Relaxed structures: Cmcm CaSO4(100) on R-3m KPrO2(0001)

1 cell of CaSO4(100) on 4 of KPrO2(0001), with [010] along [1-100]; the film is strained by +4.6% and +2.2% in the plane and −1.1% along its normal. The learned potential PET-MAD placed the film on the substrate, for up to three pairs of terminations. DFT then relaxed up to 6 Å on each side of the interface, with the rest of the substrate held and the rest of the film rigid, and the same atoms of each slab alone.

The interface (12 Ca, 12 K, 72 O, 12 Pr and 12 S atoms), relaxed in r2SCAN+rVV10:
120
Lattice="-5.4706 -3.1584 0 3.6471 -6.3169 0 0 0 53.76" pbc="T T F"
K -0.173 -6.418 6.975
K -1.997 -3.26 6.975
O 1.712 -7.433 8.555
O -0.112 -4.274 8.555
O -1.768 -7.336 8.75
O -3.592 -4.178 8.75
Pr 1.824 -5.26 9.708
Pr 0 -2.102 9.708
Pr -0.015 -8.428 9.966
Pr -1.839 -5.269 9.966
O 1.761 -3.195 11.037
O -0.063 -0.036 11.037
O 0.04 -6.291 11.123
O -1.783 -3.133 11.123
K -1.823 -7.37 12.948
K -3.647 -4.211 12.948
K 0 -4.211 12.948
K -1.824 -1.053 12.948
O -1.823 -5.264 14.837
O 1.823 -5.264 14.837
O -3.647 -2.106 14.837
O 0 -2.106 14.837
Pr 0 -6.317 16.052
Pr -1.824 -3.158 16.052
Pr 1.823 -3.158 16.052
Pr 0 0 16.052
O -1.823 -7.37 17.266
O -3.647 -4.211 17.266
O 0 -4.211 17.266
O -1.824 -1.053 17.266
K -1.823 -5.264 19.155
K 1.823 -5.264 19.155
K -3.647 -2.106 19.155
K 0 -2.106 19.155
O -0.042 -6.347 21.008
O -1.869 -3.182 21.008
O -3.592 -6.287 21.088
O -5.419 -3.13 21.092
Pr 0.008 -4.208 22.15
Pr -1.814 -1.049 22.16
Pr -1.839 -7.379 22.385
Pr -3.662 -4.223 22.385
O 1.757 -5.3 23.389
O -0.063 -2.148 23.388
O -1.725 -5.209 23.542
O -3.551 -2.052 23.563
K 0.147 -6.229 25.089
K -1.67 -3.079 25.089
O -0.597 -4.565 27.315
O -2.465 -1.431 27.314
O -1.676 -6.56 28.262
O 2.26 -5.761 28.281
O -2.862 -4.506 28.266
O -0.2 -1.497 28.273
S -1.488 -5.082 28.362
Ca 1.259 -3.497 28.415
Ca -4.321 -2.507 28.426
S -1.575 -0.922 28.366
O -0.855 -4.719 29.658
O -2.213 -1.297 29.658
O -3.476 -6.24 30.649
O -5.053 -2.944 30.652
O -0.495 -7.353 31.871
Ca -1.477 -5.089 31.877
O 1.082 -4.991 31.866
S 1.245 -3.519 31.857
O -2.948 -3.106 31.878
O -0.109 -2.92 31.877
S -4.303 -2.508 31.86
Ca -1.583 -0.937 31.877
O -3.429 -6.226 33.031
O -5.099 -2.962 33.033
O -0.691 -4.646 34.112
O -2.367 -1.38 34.114
O -1.647 -6.566 35.297
O 2.237 -5.784 35.292
S -1.474 -5.093 35.287
O -2.839 -4.514 35.287
Ca 1.291 -3.495 35.291
Ca -4.347 -2.538 35.292
O -0.218 -1.519 35.297
S -1.583 -0.94 35.291
O -0.694 -4.647 36.466
O -2.363 -1.383 36.468
O -3.426 -6.225 37.547
O -5.102 -2.959 37.549
O -0.499 -7.363 38.727
Ca -1.444 -5.074 38.726
O 1.088 -4.987 38.732
S 1.261 -3.514 38.723
O -2.953 -3.098 38.732
O -0.104 -2.935 38.722
S -4.318 -2.519 38.726
Ca -1.612 -0.958 38.728
O -3.429 -6.226 39.901
O -5.099 -2.962 39.904
O -0.691 -4.646 40.982
O -2.367 -1.38 40.985
O -2.841 -4.494 42.14
O -0.219 -1.529 42.144
O -1.65 -6.564 42.154
O 2.237 -5.774 42.152
S -1.486 -5.092 42.156
Ca 1.267 -3.502 42.157
Ca -4.328 -2.52 42.158
S -1.574 -0.93 42.158
O -0.734 -4.652 43.359
O -2.326 -1.367 43.361
O -3.592 -6.303 44.387
O -4.939 -2.873 44.386
Ca -1.526 -5.108 45.546
Ca -1.546 -0.908 45.546
S 1.238 -3.51 45.688
S -4.305 -2.503 45.69
O -0.46 -7.34 45.764
O 1.041 -4.989 45.769
O -2.926 -3.074 45.773
O -0.142 -2.94 45.761
O -3.348 -6.154 46.734
O -5.194 -3.011 46.734

The strained slab of Cmcm CaSO4(100) alone (12 Ca, 48 O and 12 S atoms), relaxed in r2SCAN+rVV10:
72
Lattice="-5.4706 -3.1584 0 3.6471 -6.3169 0 0 0 33.6" pbc="T T F"
O -0.619 -4.593 7.073
O -2.453 -1.441 7.076
O -1.697 -6.584 8.046
O -2.881 -4.533 8.048
O -0.189 -1.503 8.045
O 2.274 -5.769 8.05
S -1.502 -5.104 8.122
S -1.568 -0.933 8.123
Ca 1.205 -3.542 8.257
Ca -4.275 -2.495 8.258
O -0.859 -4.734 9.422
O -2.208 -1.306 9.424
O -3.473 -6.246 10.447
O -5.061 -2.956 10.449
Ca -1.474 -5.096 11.649
O -0.497 -7.364 11.657
O 1.081 -5 11.653
S 1.245 -3.528 11.651
O -2.951 -3.116 11.664
O -0.111 -2.929 11.665
S -4.307 -2.519 11.653
Ca -1.589 -0.949 11.651
O -3.43 -6.236 12.824
O -5.1 -2.973 12.826
O -0.692 -4.656 13.905
O -2.368 -1.39 13.908
O -1.648 -6.576 15.09
O 2.236 -5.794 15.086
S -1.475 -5.103 15.081
O -2.84 -4.524 15.081
Ca 1.29 -3.505 15.084
Ca -4.348 -2.548 15.086
O -0.219 -1.529 15.09
S -1.583 -0.95 15.085
O -0.695 -4.657 16.259
O -2.365 -1.393 16.262
O -3.427 -6.235 17.341
O -5.103 -2.969 17.343
O -0.5 -7.373 18.521
Ca -1.445 -5.084 18.519
O 1.087 -4.997 18.526
S 1.26 -3.524 18.516
O -2.954 -3.109 18.526
O -0.105 -2.945 18.516
S -4.319 -2.529 18.52
Ca -1.613 -0.968 18.521
O -3.43 -6.236 19.695
O -5.1 -2.973 19.697
O -0.692 -4.656 20.776
O -2.368 -1.39 20.778
O -1.651 -6.575 21.948
O 2.236 -5.785 21.946
S -1.487 -5.103 21.949
O -2.842 -4.504 21.933
O -0.22 -1.539 21.938
Ca 1.266 -3.512 21.95
Ca -4.329 -2.53 21.951
S -1.575 -0.94 21.951
O -0.735 -4.662 23.152
O -2.327 -1.377 23.154
O -3.593 -6.313 24.18
O -4.94 -2.883 24.18
Ca -1.527 -5.118 25.339
Ca -1.547 -0.919 25.339
S 1.237 -3.52 25.482
S -4.306 -2.513 25.483
O -0.461 -7.35 25.557
O 1.04 -4.999 25.563
O -2.927 -3.084 25.567
O -0.143 -2.95 25.555
O -3.349 -6.164 26.527
O -5.196 -3.021 26.527
